Relaxed crystal structures

Ca2Zr4C3O3 (P21/m), relaxed in r2SCAN:
{"group": "P2_1/m", "cell": {"a": 6.677, "b": 3.317, "c": 14.222, "beta": 89.97}, "sites": [["Ca", "2e", 0.1237, 0.25, 0.0857], ["Ca", "2e", 0.6258, 0.25, 0.083], ["O", "2e", 0.1238, 0.25, 0.2502], ["C", "2e", 0.6253, 0.25, 0.2536], ["Zr", "2e", 0.1258, 0.25, 0.4204], ["Zr", "2e", 0.6236, 0.25, 0.4208], ["C", "2e", 0.1226, 0.25, 0.5839], ["C", "2e", 0.6284, 0.25, 0.5855], ["Zr", "2e", 0.1407, 0.25, 0.7411], ["Zr", "2e", 0.6107, 0.25, 0.7421], ["O", "2e", 0.1209, 0.25, 0.9124], ["O", "2e", 0.6296, 0.25, 0.9113]]}

Sc2Zr3C2O4 (P-3m1), relaxed in r2SCAN:
{"group": "P-3m1", "cell": {"a": 3.333, "c": 13.756}, "sites": [["Zr", "1a", 0, 0, 0], ["C", "2d", "1/3", "2/3", 0.1033], ["Zr", "2d", "1/3", "2/3", 0.814], ["O", "2c", 0, 0, 0.2941], ["Sc", "2d", "1/3", "2/3", 0.3958], ["O", "2d", "1/3", "2/3", 0.561]]}

Zr8C5O4 (P21/m), relaxed in r2SCAN:
{"group": "P2_1/m", "cell": {"a": 5.792, "b": 3.329, "c": 22.253, "beta": 89.86}, "sites": [["C", "2e", 0.2452, 0.25, 0.0006], ["Zr", "2e", 0.5757, 0.25, 0.0604], ["O", "2e", 0.9165, 0.25, 0.1208], ["Zr", "2e", 0.256, 0.25, 0.1827], ["C", "2e", 0.586, 0.25, 0.2421], ["Zr", "2e", 0.9243, 0.25, 0.2993], ["C", "2e", 0.2436, 0.25, 0.3668], ["Zr", "2e", 0.5715, 0.25, 0.4217], ["O", "2e", 0.8992, 0.25, 0.4637], ["Zr", "2e", 0.9085, 0.25, 0.9422], ["C", "2e", 0.5833, 0.25, 0.8791], ["Zr", "2e", 0.2589, 0.25, 0.8148], ["C", "2e", 0.9226, 0.25, 0.7573], ["Zr", "2e", 0.592, 0.25, 0.6992], ["O", "2e", 0.2489, 0.25, 0.6332], ["Zr", "2e", 0.9022, 0.25, 0.5717], ["O", "2e", 0.5646, 0.25, 0.5384]]}

Sc2Zr3C3O3 (P21/m), relaxed in r2SCAN:
{"group": "P2_1/m", "cell": {"a": 5.784, "b": 3.355, "c": 13.938, "beta": 90.16}, "sites": [["Zr", "2e", 0.2522, 0.25, -0.0021], ["C", "2e", 0.5901, 0.25, 0.0957], ["Zr", "2e", 0.9283, 0.25, 0.1938], ["C", "2e", 0.2535, 0.25, 0.2813], ["Sc", "2e", 0.5786, 0.25, 0.3984], ["O", "2e", 0.9136, 0.25, 0.4361], ["C", "2e", 0.9204, 0.25, 0.8999], ["Zr", "2e", 0.5872, 0.25, 0.8032], ["O", "2e", 0.2485, 0.25, 0.716], ["Sc", "2e", 0.9131, 0.25, 0.6056], ["O", "2e", 0.5798, 0.25, 0.5595]]}

Hf2Zr4C4O3 (P21/m), relaxed in PBEsol:
{"group": "P2_1/m", "cell": {"a": 5.721, "b": 3.307, "c": 16.826, "beta": 96.55}, "sites": [["C", "2e", 0.2472, 0.25, 0.0009], ["Zr", "2e", 0.6056, 0.25, 0.0793], ["O", "2e", 0.9704, 0.25, 0.1608], ["Zr", "2e", 0.334, 0.25, 0.2394], ["C", "2e", 0.6923, 0.25, 0.3186], ["Hf", "2e", 0.0515, 0.25, 0.4017], ["O", "2e", 0.4047, 0.25, 0.4514], ["Zr", "2e", 0.8842, 0.25, 0.9234], ["C", "2e", 0.5302, 0.25, 0.8396], ["Zr", "2e", 0.1759, 0.25, 0.7581], ["C", "2e", 0.8139, 0.25, 0.6798], ["Hf", "2e", 0.4511, 0.25, 0.5995], ["O", "2e", 0.1031, 0.25, 0.5466]]}

Lu2Zr3C2O4 (P-3m1), relaxed in r2SCAN:
{"group": "P-3m1", "cell": {"a": 3.415, "c": 14.051}, "sites": [["Zr", "1a", 0, 0, 0], ["C", "2d", "1/3", "2/3", 0.1004], ["Zr", "2d", "1/3", "2/3", 0.8208], ["O", "2c", 0, 0, 0.2848], ["Lu", "2d", "1/3", "2/3", 0.3893], ["O", "2d", "1/3", "2/3", 0.5608]]}

Zr8C5O4 (Immm), relaxed in r2SCAN:
{"group": "Immm", "cell": {"a": 9.882, "b": 3.29, "c": 13.771}, "sites": [["Zr", "8m", 0.3285, 0, 0.3367], ["Zr", "4e", 0.3375, 0, 0], ["Zr", "4i", 0, 0, 0.3354], ["O", "4f", 0.185, 0.5, 0], ["O", "4i", 0, 0, 0.1673], ["C", "8m", 0.3278, 0, 0.1693], ["C", "2c", 0.5, 0.5, 0]]}

Zr8C5O4 (C2/m), relaxed in r2SCAN:
{"group": "C2/m", "cell": {"a": 16.964, "b": 3.288, "c": 9.74, "beta": 124.68}, "sites": [["Zr", "4i", 0.558, 0, 0.33], ["Zr", "4i", 0.6686, 0, 0.0083], ["Zr", "4i", 0.2261, 0, 0.3389], ["Zr", "4i", 0.89, 0, 0.338], ["O", "4i", 0.6235, 0, 0.1829], ["O", "4i", 0.9433, 0, 0.165], ["C", "4i", 0.2754, 0, 0.1598], ["C", "4i", 0.1627, 0, 0.4912], ["C", "2d", 0, 0.5, 0.5]]}

Hf2Zr6C5O4 (C2/m), relaxed in r2SCAN:
{"group": "C2/m", "cell": {"a": 16.86, "b": 3.278, "c": 9.717, "beta": 124.62}, "sites": [["Hf", "4i", 0.5589, 0, 0.3316], ["Zr", "4i", 0.6683, 0, 0.0081], ["Zr", "4i", 0.2256, 0, 0.3381], ["Zr", "4i", 0.8897, 0, 0.3368], ["O", "4i", 0.6208, 0, 0.1847], ["O", "4i", 0.948, 0, 0.1705], ["C", "4i", 0.275, 0, 0.1597], ["C", "4i", 0.1617, 0, 0.4899], ["C", "2d", 0, 0.5, 0.5]]}
